Relaxed crystal structures

NaCu3Ru4O12 (Im-3), relaxed in PBE:
{"group": "Im-3", "cell": {"a": 7.423}, "sites": [["Na", "2a", 0, 0, 0], ["Cu", "6b", 0, 0.5, 0.5], ["Ru", "8c", 0.25, 0.25, 0.25], ["O", "24g", 0, 0.1763, 0.3109]]}

CuCrO4 (Cmcm), relaxed in PBE:
{"group": "Cmcm", "cell": {"a": 5.439, "b": 9.21, "c": 5.978}, "sites": [["Cu", "4a", 0, 0, 0], ["Cr", "4c", 0, 0.3681, 0.25], ["O", "8f", 0, 0.2673, 0.0327], ["O", "8g", 0.2345, 0.9755, 0.25]]}

CuV2O6 (P-1), relaxed in PBE:
{"group": "P-1", "cell": {"a": 3.631, "b": 5.108, "c": 6.883, "alpha": 98.31, "beta": 94.67, "gamma": 76.09}, "sites": [["Cu", "1a", 0, 0, 0], ["V", "2i", 0.7823, 0.4795, 0.6844], ["O", "2i", 0.0997, 0.8189, 0.2292], ["O", "2i", 0.7331, 0.7323, 0.8712], ["O", "2i", 0.7358, 0.4944, 0.3937]]}

CuSiO3 (Pmma), relaxed in PBE:
{"group": "Pmma", "cell": {"a": 9.316, "b": 2.869, "c": 5.137}, "sites": [["Cu", "2c", 0, 0, 0.5], ["Si", "2f", 0.25, 0.5, 0.1578], ["O", "2e", 0.25, 0, 0.9906], ["O", "4j", 0.103, 0.5, 0.3333]]}

LiCuO2 (C2/m), relaxed in PBE:
{"group": "C2/m", "cell": {"a": 5.894, "b": 2.729, "c": 5.868, "beta": 123.63}, "sites": [["Cu", "2a", 0, 0, 0], ["Li", "2d", 0, 0.5, 0.5], ["O", "4i", 0.6664, 0, 0.2535]]}

Li5CuO2(O2)2 (C2/m), relaxed in PBE:
{"group": "C2/m", "cell": {"a": 5.849, "b": 2.898, "c": 13.049, "beta": 105.14}, "sites": [["Cu", "2a", 0, 0, 0], ["Li", "4i", 0.3512, 0, 0.1814], ["Li", "4i", 0.724, 0, 0.3407], ["Li", "2d", 0.5, 0, 0.5], ["O", "4i", 0.594, 0, 0.0963], ["O", "4i", 0.0059, 0, 0.2867], ["O", "4i", 0.082, 0, 0.4068]]}

Li7CuO2(O2)4 (C2/m), relaxed in PBE:
{"group": "C2/m", "cell": {"a": 5.615, "b": 2.945, "c": 20.237, "beta": 103.53}, "sites": [["Cu", "2a", 0, 0, 0], ["Li", "4i", 0.3395, 0, 0.1191], ["Li", "4i", 0.8397, 0, 0.3018], ["Li", "4i", 0.2439, 0, 0.4014], ["Li", "2c", 0, 0, 0.5], ["O", "4i", 0.5875, 0, 0.061], ["O", "4i", 0.06, 0, 0.1798], ["O", "4i", 0.1149, 0, 0.2471], ["O", "4i", 0.5353, 0, 0.3625], ["O", "4i", 0.6001, 0, 0.4407]]}

Li9CuO2(O2)4 (C2/m), relaxed in PBE:
{"group": "C2/m", "cell": {"a": 5.653, "b": 2.994, "c": 20.448, "beta": 98.62}, "sites": [["Cu", "2a", 0, 0, 0], ["Li", "4i", 0.3119, 0, 0.1146], ["Li", "4i", 0.6702, 0, 0.2112], ["Li", "4i", 0.3937, 0, 0.308], ["Li", "4i", 0.122, 0, 0.4041], ["Li", "2d", 0.5, 0, 0.5], ["O", "4i", 0.5749, 0, 0.0584], ["O", "4i", 0.9746, 0, 0.1762], ["O", "4i", 0.0174, 0, 0.2518], ["O", "4i", 0.7765, 0, 0.3665], ["O", "4i", 0.8176, 0, 0.4426]]}

Li8CuO4(O2)3 (P4/mmm), relaxed in PBE:
{"group": "P4/mmm", "cell": {"a": 5.802, "c": 6.363}, "sites": [["Cu", "1a", 0, 0, 0], ["O", "4j", 0.2375, 0.2375, 0], ["Li", "8t", 0.2107, 0.5, 0.1849], ["O", "4i", 0, 0.5, 0.3994], ["O", "2h", 0.5, 0.5, 0.3906]]}

Li2CuO2 (Immm), relaxed in PBE:
{"group": "Immm", "cell": {"a": 3.715, "b": 2.902, "c": 9.326}, "sites": [["Cu", "2b", 0, 0.5, 0.5], ["Li", "4j", 0.5, 0, 0.2915], ["O", "4i", 0, 0, 0.3565]]}

CuBe2Cr3O12 (C2), relaxed in PBE:
{"group": "C2", "cell": {"a": 9.067, "b": 5.081, "c": 11.599, "beta": 89.76}, "sites": [["Cu", "2a", 0, 0.4665, 0], ["Be", "4c", 0.2437, 0.7791, 0.3398], ["Cr", "2b", 0, 0.5028, 0.5], ["Cr", "4c", 0.2261, 0.7697, 0.8197], ["O", "4c", 0.1634, 0.3005, 0.0673], ["O", "4c", 0.0646, 0.6648, 0.8671], ["O", "4c", 0.0967, 0.6903, 0.4115], ["O", "4c", 0.2057, 0.0511, 0.2719], ["O", "4c", 0.2929, 0.5572, 0.2452], ["O", "4c", 0.3844, 0.8169, 0.4266]]}

CuCr2B2O10 (C2), relaxed in PBE:
{"group": "C2", "cell": {"a": 9.141, "b": 4.495, "c": 12.26, "beta": 120.8}, "sites": [["Cu", "2a", 0, 0, 0], ["Cr", "4c", 0.3838, 0.7263, 0.2078], ["B", "4c", 0.6818, 0.8318, 0.4481], ["O", "4c", 0.2426, 0.9607, 0.1021], ["O", "4c", 0.4784, 0.5342, 0.146], ["O", "4c", 0.5375, 0.9326, 0.3407], ["O", "4c", 0.2919, 0.5039, 0.2532], ["O", "4c", 0.7039, 0.5273, 0.4632]]}
